Relaxed structures from a DFT study of an interstitial O2 molecule in amorphous InGaZnO4 of low density (4.75 g/cm³)

They can include metastable forms and reference structures, such as a clean host or a free molecule. Learned potentials proposed many of the starting structures, and made any amorphous part.

A periodic cell (Ga24In24O98Zn24, net moment 2 μB), relaxed in r2SCAN:
170
Lattice="13.9184 0 0 0 13.9184 0 0 0 13.9184" pbc="T T T"
O 6.339 2.165 0.075
O 1.523 6.207 0.267
In 0.157 4.416 0.431
Ga 10.318 10.724 0.432
O 12.207 11.487 0.445
O 9.758 12.544 0.515
O 5.818 11.808 0.586
O 0.611 0.24 0.654
O 13.244 8.654 0.687
In 0.329 10.477 0.787
O 8.992 2.619 0.929
In 6.035 0.119 0.961
O 11.48 0.711 0.987
O 6.621 5.13 1.111
O 10.407 7.108 1.269
In 7.03 10.365 1.329
O 12.893 2.93 1.404
Zn 7.294 3.337 1.529
Ga 13.218 1.134 1.577
O 3.547 3.49 1.742
O 4.594 7.77 1.663
In 10.817 2.82 1.82
In 0.573 7.333 1.817
O 7.422 8.435 1.843
O 13.382 5.622 1.936
O 2.412 12.325 1.921
Zn 9.745 13.874 1.942
O 1.885 9.084 2.116
O 2.448 3.73 2.174
O 10.336 10.055 2.183
O 7.75 0.298 2.294
Zn 11.621 5.969 2.336
In 6.341 6.7 2.438
Zn 11.981 11.427 2.422
In 9.312 8.035 2.745
O 13.831 11.076 2.744
Ga 3.567 8.743 2.808
O 5.272 13.272 2.942
O 7.809 11.423 2.988
Ga 3.851 12.147 3.028
O 10.682 4.431 3.088
O 10.677 12.539 3.215
O 13.437 0.554 3.289
O 4.539 10.382 3.298
O 10.32 1.368 3.432
O 7.279 3.201 3.444
In 0.824 12.863 3.51
Ga 7.007 12.979 3.52
O 8.217 6.262 3.578
Zn 0.763 9.61 3.748
Ga 9.505 11.046 3.712
O 13.88 7.905 3.792
O 5.448 5.678 4.024
O 10.889 6.968 4.009
In 8.4 1.662 4.16
Ga 9.778 5.475 4.258
O 9.075 9.287 4.352
O 3.512 8.041 4.507
O 2.721 12.631 4.494
In 11.736 13.866 4.503
Zn 12.236 8.09 4.688
In 7.056 4.626 4.922
Ga 5.274 9.944 4.999
O 7.537 13.853 5.007
O 13.333 12.566 5.085
O 6.298 8.405 5.229
O 1.302 10.232 5.49
O 9.884 11.49 5.472
O 6.809 10.879 5.614
In 4.999 6.768 5.717
Ga 7.883 9.268 5.72
O 9.095 4.741 5.768
O 12.105 9.516 5.9
Ga 2.627 11.528 5.927
O 7.619 2.426 6.105
O 10.738 0.404 6.24
O 3.983 10.316 6.213
Zn 13.388 11.005 6.164
In 2.521 8.631 6.29
Ga 10.571 10.185 6.589
O 6.356 5.49 6.711
Zn 9.663 12.835 6.844
In 6.812 0.653 6.878
O 5.304 12.984 6.977
O 9.06 9.207 7.127
O 3.755 7.279 7.24
Ga 6.671 11.756 7.238
In 8.843 3.515 7.393
O 2.284 12.105 7.612
O 7.973 12.997 7.68
Zn 11.251 1.04 7.916
O 13.609 11.154 8.043
O 10.573 11.376 8.088
Zn 3.83 13.073 8.098
O 1.924 9.05 8.239
O 10.216 2.498 8.437
O 6.919 10.474 8.528
Zn 6.429 5.444 8.607
Ga 1.356 10.749 8.616
O 6.05 1.27 8.681
Zn 8.89 10.339 8.768
Zn 3.587 8.231 8.99
Zn 12.272 12.113 9.021
O 7.734 3.811 9.131
O 12.263 0.18 9.226
O 5.097 4.196 9.371
Ga 6.24 2.814 9.636
O 3.613 13.859 9.788
O 4.258 9.843 9.938
Zn 5.641 0.034 10.13
O 7.186 6.553 10.074
Ga 5.935 10.501 10.075
O 4.424 6.96 10.183
O 0.576 2.063 10.257
Zn 9.846 2.891 10.29
Zn 2.373 1.301 10.366
O 1.713 11.031 10.398
Ga 12.761 1.384 10.519
O 9.504 9.908 10.507
O 9.956 4.921 10.559
In 3.935 4.991 10.84
O 12.522 11.2 10.754
O 6.104 12.206 10.754
O 11.787 2.887 10.875
O 1.964 5.599 10.911
Zn 2.694 12.582 10.949
Ga 5.906 7.529 11.047
Ga 8.393 5.643 11.102
O 5.917 1.78 11.241
O 3.113 2.894 11.181
O 6.644 9.219 11.273
Ga 10.867 10.835 11.295
In 1.095 3.76 11.357
Zn 3.187 9.992 11.588
Zn 0.218 10.595 11.575
In 11.704 4.841 11.686
O 8.928 2.026 11.801
O 10.24 12.472 11.848
O 13.855 8.632 11.869
O 1.981 0.177 12.065
In 8.577 8.998 12.108
O 12.919 0.514 12.172
O 7.562 4.488 12.297
O 13.642 5.062 12.318
In 1.271 7.043 12.27
O 3.716 11.741 12.413
Ga 7.328 1.539 12.476
O 11.552 6.912 12.45
O 8.738 6.987 12.475
O 2.868 8.401 12.579
Zn 5.592 12.157 12.622
In 4.378 2.297 12.828
O 4.622 4.389 12.77
O 5.699 6.965 12.812
Ga 0.605 1.055 12.923
O 10.89 9.632 12.851
Zn 8.592 12.506 12.873
Ga 12.385 8.429 12.966
O 7.11 13.67 12.961
Zn 9.119 3.461 13.129
O 1.118 11.403 13.15
O 1.07 2.816 13.262
Ga 6.182 5.226 13.281
In 11.581 13.272 13.306
O 10.596 4.626 13.52
Ga 10.145 6.43 13.558
O 8.451 10.431 13.623
Zn 4.122 7.676 13.751
In 2.551 12.918 13.834
O 4.153 0.491 13.915

A periodic cell (Ga24In24O98Zn24, net moment 2 μB), relaxed in HSE06:
170
Lattice="13.9184 0 0 0 13.9184 0 0 0 13.9184" pbc="T T T"
O 6.357 2.158 0.053
O 1.477 6.207 0.255
In 0.102 4.428 0.411
Ga 10.338 10.725 0.43
O 12.21 11.506 0.459
O 9.765 12.536 0.525
O 5.872 11.798 0.56
O 0.599 0.266 0.666
O 13.261 8.67 0.666
In 0.315 10.494 0.779
In 6.042 0.113 0.925
O 11.48 0.706 1.017
O 9.009 2.682 0.958
O 6.596 5.138 1.106
O 10.387 7.081 1.281
In 7.076 10.37 1.317
O 12.863 2.94 1.425
Zn 7.285 3.353 1.537
Ga 13.214 1.153 1.596
O 4.602 7.786 1.665
In 0.556 7.335 1.802
O 7.422 8.44 1.842
In 10.806 2.807 1.888
O 13.36 5.635 1.912
O 2.41 12.351 1.907
Zn 9.747 13.853 1.964
O 1.886 9.062 2.114
O 3.536 3.27 2.193
O 10.335 10.059 2.182
O 7.738 0.298 2.267
Zn 11.605 5.953 2.362
In 6.337 6.707 2.421
Zn 11.98 11.418 2.435
O 2.483 3.702 2.544
In 9.303 8.023 2.743
O 13.844 11.082 2.732
Ga 3.562 8.736 2.813
O 5.26 13.261 2.894
O 7.809 11.432 2.981
Ga 3.838 12.148 3.019
O 10.694 4.416 3.149
O 10.683 12.53 3.243
O 13.44 0.56 3.304
O 4.511 10.384 3.314
O 10.289 1.357 3.461
O 7.256 3.206 3.46
In 0.819 12.868 3.504
Ga 6.987 12.985 3.485
O 8.214 6.252 3.566
Zn 0.76 9.597 3.728
Ga 9.495 11.036 3.714
O 13.866 7.897 3.771
O 5.449 5.706 4.01
O 10.872 6.969 4.027
In 8.362 1.658 4.153
Ga 9.769 5.482 4.279
O 9.04 9.278 4.331
O 3.496 8.034 4.507
O 2.705 12.623 4.481
In 11.75 13.858 4.51
Zn 12.248 8.057 4.712
In 7.043 4.654 4.905
Ga 5.264 9.941 5.004
O 7.471 13.87 4.973
O 13.336 12.546 5.06
O 6.278 8.404 5.255
O 1.3 10.211 5.476
O 9.863 11.454 5.476
O 6.798 10.865 5.621
In 4.979 6.766 5.707
Ga 7.873 9.261 5.719
O 9.059 4.772 5.784
O 12.099 9.498 5.91
Ga 2.61 11.513 5.907
O 7.657 2.391 6.107
O 3.965 10.309 6.203
Zn 13.387 10.989 6.159
O 10.806 0.357 6.264
In 2.518 8.628 6.287
Ga 10.564 10.16 6.59
O 6.315 5.474 6.689
In 6.806 0.649 6.864
Zn 9.695 12.812 6.851
O 5.31 12.983 6.995
O 9.056 9.178 7.117
O 3.729 7.261 7.22
Ga 6.683 11.763 7.23
In 8.847 3.512 7.374
O 2.278 12.102 7.585
O 7.982 13.01 7.638
Zn 11.294 1.091 7.907
O 13.622 11.169 8.033
O 10.577 11.351 8.081
Zn 3.799 13.105 8.066
O 1.922 9.051 8.225
O 10.241 2.539 8.409
O 6.937 10.494 8.527
Zn 6.423 5.425 8.592
Ga 1.362 10.749 8.603
O 6.029 1.263 8.654
Zn 8.904 10.308 8.768
Zn 3.584 8.205 8.978
Zn 12.287 12.124 9.016
O 7.717 3.789 9.086
O 12.277 0.2 9.229
O 5.083 4.182 9.365
Ga 6.228 2.802 9.603
O 3.588 13.866 9.772
O 4.276 9.806 9.938
Zn 5.619 0.033 10.11
O 7.19 6.542 10.061
Ga 5.937 10.493 10.058
O 4.431 6.936 10.177
O 0.571 2.084 10.272
Zn 9.854 2.914 10.271
Zn 2.364 1.314 10.375
O 1.726 11.033 10.382
Ga 12.758 1.397 10.531
O 9.96 4.951 10.524
O 9.516 9.927 10.52
O 12.528 11.192 10.737
O 6.071 12.198 10.736
In 3.935 4.977 10.832
O 11.783 2.902 10.86
O 1.974 5.591 10.938
Ga 5.912 7.52 11.027
Zn 2.686 12.593 10.953
Ga 8.412 5.671 11.102
O 5.926 1.78 11.218
O 3.108 2.893 11.211
O 6.657 9.208 11.247
Ga 10.884 10.846 11.306
In 1.094 3.765 11.376
Zn 3.197 9.995 11.576
Zn 0.23 10.599 11.558
In 11.698 4.859 11.65
O 8.928 2.053 11.794
O 13.887 8.627 11.861
O 10.272 12.481 11.873
O 1.958 0.179 12.076
In 8.573 9.013 12.089
O 12.904 0.539 12.191
O 7.594 4.525 12.306
O 13.621 5.047 12.298
In 1.302 7.054 12.272
Ga 7.335 1.539 12.449
O 11.571 6.931 12.441
O 3.703 11.748 12.418
O 8.77 7.02 12.455
O 2.892 8.401 12.575
Zn 5.583 12.149 12.608
O 4.651 4.383 12.745
In 4.411 2.301 12.815
O 5.717 6.971 12.795
Ga 0.594 1.069 12.936
Ga 12.412 8.44 12.943
O 10.929 9.653 12.851
Zn 8.613 12.518 12.88
O 7.124 13.673 12.933
Zn 9.139 3.469 13.138
O 1.11 11.412 13.154
O 1.032 2.832 13.274
Ga 6.196 5.234 13.269
In 11.589 13.286 13.333
O 10.605 4.657 13.469
Ga 10.168 6.452 13.545
O 8.48 10.418 13.614
Zn 4.162 7.699 13.745
In 2.547 12.929 13.827
O 4.169 0.495 13.884

A periodic cell (Ga24In24O98Zn24, charge -1, net moment 1 μB), relaxed in r2SCAN:
170
Lattice="13.9184 0 0 0 13.9184 0 0 0 13.9184" pbc="T T T"
O 4.158 0.515 0.021
O 6.339 2.181 0.071
O 1.516 6.232 0.263
In 0.16 4.433 0.424
Ga 10.323 10.733 0.421
O 12.213 11.491 0.437
O 9.764 12.551 0.502
O 0.614 0.274 0.56
O 5.823 11.82 0.591
O 13.253 8.67 0.664
In 0.347 10.49 0.782
O 9.004 2.635 0.93
In 6.038 0.145 0.961
O 11.481 0.727 0.973
O 6.602 5.133 1.105
O 10.42 7.118 1.274
In 7.035 10.375 1.32
O 12.903 2.94 1.39
Ga 13.242 1.139 1.518
Zn 7.288 3.34 1.507
O 4.597 7.773 1.655
In 10.834 2.83 1.812
In 0.567 7.356 1.812
O 7.421 8.445 1.841
O 13.396 5.63 1.945
O 2.418 12.352 1.903
Zn 9.756 13.888 1.923
O 1.89 9.094 2.117
O 10.348 10.062 2.172
O 7.765 0.311 2.286
Zn 11.634 5.984 2.344
In 6.344 6.703 2.431
Zn 11.999 11.447 2.41
In 9.312 8.046 2.743
O 13.846 11.09 2.738
Ga 3.575 8.755 2.798
O 5.292 13.283 2.943
O 7.827 11.43 2.975
Ga 3.864 12.162 3.002
O 10.697 4.441 3.084
O 13.443 0.54 3.234
O 10.688 12.553 3.195
O 4.554 10.392 3.268
O 10.337 1.385 3.422
O 7.288 3.215 3.424
In 0.846 12.876 3.516
Ga 7.028 12.985 3.513
O 8.225 6.271 3.557
Ga 9.524 11.056 3.697
O 13.858 7.943 3.775
Zn 0.778 9.632 3.758
O 5.46 5.695 4.033
O 10.893 6.977 4.016
In 8.412 1.676 4.134
Ga 9.775 5.481 4.245
O 9.086 9.302 4.348
O 3.538 8.07 4.504
O 2.746 12.629 4.476
In 11.75 13.881 4.483
Zn 12.223 8.123 4.692
In 7.047 4.613 4.923
Ga 5.286 9.945 4.968
O 7.597 13.854 4.991
O 13.339 12.582 5.074
O 6.322 8.418 5.225
O 1.336 10.266 5.486
O 9.914 11.508 5.451
O 6.803 10.904 5.595
O 9.092 4.737 5.749
In 5.02 6.786 5.728
Ga 7.893 9.312 5.719
O 12.122 9.542 5.916
Ga 2.685 11.566 5.944
O 7.595 2.438 6.076
O 10.735 0.416 6.216
O 4.019 10.325 6.202
Zn 13.425 11.032 6.174
In 2.548 8.67 6.294
Ga 10.588 10.223 6.6
O 6.379 5.501 6.716
In 6.788 0.65 6.838
Zn 9.619 12.864 6.794
O 5.272 13.035 6.928
O 2.957 1.329 7.146
O 9.064 9.258 7.128
O 3.766 7.302 7.238
Ga 6.582 11.773 7.228
In 8.83 3.504 7.371
O 2.335 12.143 7.61
O 7.943 12.973 7.653
Zn 11.244 1.048 7.895
Zn 3.677 13.535 7.881
O 13.643 11.189 8.049
O 2.322 2.036 8.069
O 10.576 11.422 8.081
O 1.945 9.095 8.24
O 10.228 2.522 8.411
O 6.878 10.486 8.509
Zn 6.451 5.445 8.613
Ga 1.414 10.818 8.61
O 6.147 1.254 8.689
Zn 8.858 10.43 8.748
Zn 3.582 8.243 9
Zn 12.288 12.14 9.007
O 7.765 3.799 9.137
O 12.244 0.203 9.221
O 5.135 4.195 9.373
Ga 6.259 2.799 9.639
O 3.686 13.871 9.776
Zn 2.426 1.444 10.03
O 4.267 9.81 9.991
O 7.19 6.566 10.074
Ga 5.927 10.508 10.081
Zn 5.645 13.906 10.085
O 4.428 6.947 10.161
Zn 9.791 2.933 10.258
O 1.732 11.091 10.401
Ga 12.701 1.398 10.537
O 0.534 2.033 10.454
O 9.492 9.948 10.479
O 9.95 4.965 10.551
O 12.522 11.219 10.739
In 3.937 4.982 10.819
O 6.173 12.191 10.778
O 11.714 2.893 10.88
O 1.969 5.63 10.92
Zn 2.728 12.668 10.909
Ga 5.894 7.536 11.039
O 3.103 2.924 11.119
Ga 8.393 5.675 11.121
O 5.899 1.776 11.237
O 6.652 9.213 11.268
Ga 10.863 10.862 11.27
In 1.117 3.787 11.381
Zn 0.228 10.627 11.549
Zn 3.17 10.053 11.612
In 11.693 4.845 11.681
O 8.9 2.049 11.784
O 13.859 8.655 11.843
O 10.239 12.494 11.837
O 2.057 0.226 12.053
In 8.584 9.022 12.084
O 12.902 0.517 12.173
O 7.563 4.51 12.303
O 13.627 5.068 12.317
In 1.28 7.078 12.267
O 11.558 6.929 12.448
O 3.723 11.786 12.406
Ga 7.305 1.553 12.469
O 8.743 7.016 12.485
O 2.867 8.438 12.588
Zn 5.593 12.175 12.625
Ga 0.64 1.105 12.802
In 4.318 2.258 12.767
O 4.605 4.357 12.757
O 5.675 6.948 12.797
O 10.893 9.653 12.827
Ga 12.392 8.453 12.941
Zn 8.592 12.525 12.859
O 7.113 13.684 12.971
Zn 9.118 3.463 13.123
O 1.13 11.397 13.136
O 1.123 2.853 13.291
Ga 6.152 5.205 13.275
In 11.592 13.276 13.301
O 10.587 4.643 13.514
Ga 10.154 6.45 13.559
O 8.459 10.438 13.617
Zn 4.122 7.687 13.742
In 2.529 12.966 13.808

A periodic cell (Ga24In24O98Zn24, charge -1, net moment 1 μB), relaxed in HSE06:
170
Lattice="13.9184 0 0 0 13.9184 0 0 0 13.9184" pbc="T T T"
O 6.355 2.173 0.051
O 1.477 6.233 0.253
In 0.117 4.438 0.421
Ga 10.347 10.734 0.427
O 12.219 11.514 0.46
O 9.776 12.544 0.522
O 0.581 0.278 0.632
O 5.875 11.807 0.561
O 13.269 8.682 0.655
In 0.326 10.506 0.781
In 6.046 0.137 0.928
O 11.474 0.727 1.014
O 9.011 2.695 0.96
O 6.572 5.139 1.1
O 10.406 7.096 1.288
In 7.079 10.38 1.311
O 12.867 2.954 1.425
Zn 7.268 3.35 1.517
Ga 13.221 1.163 1.575
O 4.607 7.789 1.663
In 0.555 7.355 1.803
O 7.424 8.449 1.839
In 10.812 2.822 1.879
O 13.382 5.64 1.933
O 2.42 12.364 1.895
Zn 9.757 13.868 1.956
O 1.893 9.069 2.123
O 10.349 10.068 2.18
O 7.75 0.308 2.263
Zn 11.624 5.969 2.375
In 6.342 6.707 2.417
Zn 11.995 11.436 2.435
In 9.305 8.034 2.742
O 13.857 11.095 2.732
Ga 3.571 8.74 2.814
O 5.277 13.265 2.898
O 7.825 11.438 2.973
Ga 3.849 12.155 3.003
O 10.704 4.43 3.145
O 10.691 12.546 3.234
O 13.439 0.56 3.285
O 4.528 10.387 3.295
O 7.257 3.216 3.442
O 10.301 1.376 3.459
O 8.221 6.264 3.545
In 0.835 12.883 3.513
Ga 7.005 12.99 3.481
Zn 0.775 9.616 3.741
Ga 9.51 11.046 3.708
O 13.848 7.93 3.763
O 5.462 5.717 4.02
O 10.875 6.978 4.037
In 8.369 1.672 4.131
Ga 9.763 5.489 4.268
O 9.048 9.291 4.331
O 3.509 8.042 4.509
O 2.722 12.613 4.467
In 11.758 13.87 4.507
Zn 12.239 8.084 4.721
In 7.031 4.634 4.913
Ga 5.282 9.947 4.984
O 7.521 13.872 4.96
O 13.336 12.55 5.054
O 6.298 8.414 5.253
O 1.327 10.234 5.48
O 9.892 11.467 5.466
O 6.799 10.886 5.615
In 4.994 6.779 5.717
Ga 7.883 9.293 5.724
O 9.055 4.769 5.768
O 12.116 9.514 5.934
Ga 2.658 11.539 5.926
O 7.63 2.41 6.082
O 3.994 10.31 6.192
Zn 13.421 11.008 6.176
O 10.804 0.368 6.258
In 2.54 8.656 6.296
Ga 10.581 10.188 6.605
O 6.335 5.487 6.697
In 6.784 0.649 6.833
Zn 9.667 12.832 6.827
O 5.287 13.028 6.966
O 2.96 1.342 7.076
O 9.063 9.214 7.123
O 3.741 7.28 7.224
Ga 6.614 11.784 7.231
In 8.834 3.505 7.359
O 2.328 12.134 7.584
O 7.961 12.999 7.621
Zn 11.295 1.1 7.904
Zn 3.652 13.537 7.851
O 2.373 2.101 7.958
O 13.655 11.199 8.045
O 10.58 11.385 8.084
O 1.944 9.094 8.233
O 10.249 2.562 8.389
O 6.908 10.503 8.515
Zn 6.441 5.432 8.602
Ga 1.421 10.817 8.603
O 6.121 1.26 8.666
Zn 8.881 10.373 8.759
Zn 3.581 8.218 8.99
Zn 12.304 12.144 9.013
O 7.746 3.79 9.097
O 12.262 0.215 9.236
O 5.122 4.188 9.375
Ga 6.251 2.797 9.614
O 3.622 13.91 9.748
Zn 2.418 1.527 9.934
O 4.287 9.778 9.981
O 7.196 6.563 10.065
Ga 5.93 10.504 10.064
Zn 5.592 13.916 10.054
Zn 9.813 2.944 10.249
O 4.43 6.926 10.165
O 0.543 2.074 10.385
O 1.747 11.103 10.389
Ga 12.731 1.409 10.549
O 9.956 4.981 10.532
O 9.511 9.959 10.508
O 12.533 11.203 10.732
O 6.122 12.197 10.745
In 3.928 4.971 10.815
O 11.727 2.897 10.87
Zn 2.692 12.713 10.921
O 1.969 5.611 10.958
Ga 5.899 7.531 11.023
O 3.094 2.92 11.137
Ga 8.409 5.697 11.12
O 5.903 1.778 11.217
O 6.663 9.209 11.249
Ga 10.887 10.866 11.297
In 1.11 3.771 11.409
Zn 0.248 10.622 11.539
Zn 3.184 10.066 11.591
In 11.689 4.848 11.661
O 8.897 2.073 11.781
O 13.893 8.642 11.843
O 10.282 12.499 11.874
O 2.02 0.21 12.118
In 8.578 9.032 12.077
O 12.905 0.552 12.204
O 7.585 4.544 12.31
O 13.605 5.025 12.317
In 1.325 7.09 12.273
Ga 7.308 1.551 12.443
O 11.582 6.937 12.448
O 3.717 11.801 12.396
O 8.779 7.044 12.467
O 2.9 8.445 12.581
Zn 5.592 12.175 12.605
O 4.627 4.349 12.733
In 4.343 2.259 12.752
O 5.694 6.955 12.784
O 10.938 9.667 12.84
Ga 0.633 1.094 12.886
Ga 12.422 8.454 12.93
Zn 8.623 12.54 12.876
O 7.129 13.685 12.944
Zn 9.125 3.474 13.134
O 1.132 11.388 13.148
O 1.089 2.852 13.316
Ga 6.158 5.212 13.263
In 11.607 13.297 13.337
O 10.589 4.668 13.477
Ga 10.178 6.468 13.551
O 8.492 10.425 13.615
Zn 4.166 7.72 13.741
In 2.546 12.949 13.812
O 4.179 0.516 13.912

A periodic cell (Ga24In24O98Zn24, charge -2), relaxed in r2SCAN:
170
Lattice="13.9184 0 0 0 13.9184 0 0 0 13.9184" pbc="T T T"
O 6.414 2.18 0.024
O 1.453 6.239 0.283
In 0.084 4.434 0.467
O 12.255 11.702 0.479
O 5.894 11.822 0.507
O 9.752 12.594 0.505
O 13.456 8.914 0.64
Ga 10.514 10.845 0.571
O 0.704 0.301 0.722
In 6.058 0.104 0.917
O 11.525 0.766 1.021
O 9.076 2.677 0.982
In 0.877 10.594 1.021
O 6.634 5.134 1.125
In 7.056 10.362 1.344
O 10.376 7.028 1.386
Zn 7.336 3.349 1.506
O 2.755 11.791 1.479
Ga 13.285 1.071 1.719
O 12.999 2.892 1.651
O 4.539 7.594 1.651
In 0.468 7.408 1.782
O 13.322 5.659 1.932
O 7.358 8.417 1.912
In 10.877 2.744 1.961
Zn 9.732 13.858 1.96
O 10.161 9.948 2.113
O 1.92 9.012 2.231
O 7.73 0.298 2.284
Zn 12.505 12.208 2.325
Zn 11.598 5.947 2.488
In 6.315 6.657 2.494
In 9.258 8.035 2.789
Ga 3.652 8.723 2.764
Ga 3.931 11.933 2.83
O 0.197 11.314 2.894
O 5.268 13.194 2.857
O 7.883 11.425 2.965
O 4.831 10.251 3.076
O 10.741 12.463 3.091
O 10.692 4.366 3.207
O 13.213 0.094 3.274
O 7.221 3.202 3.42
O 10.242 1.276 3.493
Ga 6.987 12.919 3.481
O 8.175 6.228 3.606
Ga 9.617 11.018 3.633
O 13.623 8.006 3.659
Zn 0.64 9.639 3.83
In 8.305 1.638 4.128
O 5.396 5.67 4.099
O 10.818 6.917 4.111
Ga 9.707 5.429 4.303
O 2.863 12.124 4.325
O 9.203 9.315 4.423
In 0.835 12.884 4.384
O 3.791 8.29 4.55
Zn 12.094 8.151 4.746
In 11.461 13.634 4.693
Ga 5.292 9.773 4.881
In 6.971 4.557 4.971
O 7.446 13.835 4.969
O 6.438 8.333 5.273
O 9.962 11.664 5.416
O 6.816 10.867 5.514
O 13.013 12.466 5.454
O 1.149 10.13 5.56
O 1.578 0.441 5.695
Ga 7.929 9.327 5.725
O 9.011 4.654 5.785
In 5.036 6.798 5.801
O 3 0.278 6.067
O 7.456 2.401 6.073
O 12.022 9.455 6.075
Ga 3.488 12.161 6.083
O 4.214 10.423 6.212
O 10.462 0.506 6.325
In 2.634 8.963 6.335
Zn 13.426 10.807 6.375
Ga 10.559 10.352 6.61
In 6.569 0.606 6.757
O 6.321 5.446 6.772
O 5.11 12.915 6.852
Zn 9.444 12.874 6.911
Ga 6.473 11.669 7.148
O 3.735 7.416 7.207
O 9.061 9.369 7.159
In 8.794 3.354 7.356
O 7.716 12.979 7.65
O 2.468 12.059 7.655
Zn 11.216 1.022 7.947
Zn 3.098 13.897 7.932
O 10.524 11.539 8.114
O 13.661 11.194 8.208
O 1.948 9.088 8.313
O 10.259 2.558 8.451
O 6.848 10.451 8.478
O 5.855 1.284 8.561
Ga 1.469 10.822 8.621
Zn 6.474 5.414 8.66
Zn 8.831 10.436 8.804
Zn 3.545 8.212 9.021
O 7.716 3.707 9.109
Zn 12.302 12.2 9.061
O 12.286 0.275 9.261
O 5.084 4.205 9.395
Ga 6.179 2.774 9.577
O 3.505 0.119 9.735
O 4.268 9.762 10.029
Ga 5.896 10.515 10.04
Zn 5.541 13.905 9.96
O 7.215 6.561 10.091
O 0.554 2.217 10.24
O 4.462 6.951 10.163
Zn 9.834 3.01 10.279
O 1.734 11.089 10.435
Zn 2.313 1.432 10.457
Ga 12.757 1.511 10.538
O 9.976 5.052 10.506
O 9.532 9.997 10.517
O 6.099 12.237 10.662
O 12.518 11.36 10.835
Zn 2.696 12.665 10.846
O 11.772 3.005 10.883
In 3.951 5.032 10.876
O 1.986 5.681 10.966
Ga 5.925 7.583 11.015
O 5.932 1.753 11.179
Ga 8.449 5.75 11.168
O 6.7 9.25 11.213
O 3.107 2.985 11.266
Ga 10.861 10.96 11.336
In 1.084 3.861 11.407
Zn 3.144 10.062 11.615
Zn 0.217 10.7 11.619
In 11.708 4.983 11.652
O 8.965 2.1 11.8
O 13.866 8.703 11.785
O 10.183 12.598 11.821
O 1.934 0.249 12.054
In 8.602 9.086 12.122
O 12.905 0.642 12.197
O 7.646 4.568 12.343
O 13.622 5.14 12.337
In 1.242 7.13 12.306
O 3.772 11.851 12.274
Ga 7.366 1.534 12.403
O 8.824 7.083 12.503
O 11.649 7.061 12.575
O 2.862 8.468 12.641
Zn 5.653 12.174 12.553
In 4.466 2.345 12.815
O 4.691 4.434 12.783
O 5.737 7.015 12.788
O 10.947 9.791 12.908
Zn 8.557 12.43 12.91
O 7.133 13.687 12.912
Ga 0.588 1.099 13
Ga 12.478 8.633 13.002
Zn 9.187 3.487 13.171
O 1.126 11.466 13.153
O 0.997 2.882 13.287
Ga 6.24 5.288 13.292
In 11.531 13.384 13.271
O 10.633 4.712 13.462
Ga 10.227 6.52 13.614
O 8.402 10.493 13.595
Zn 4.139 7.665 13.729
In 2.629 12.967 13.728
O 4.18 0.567 13.899
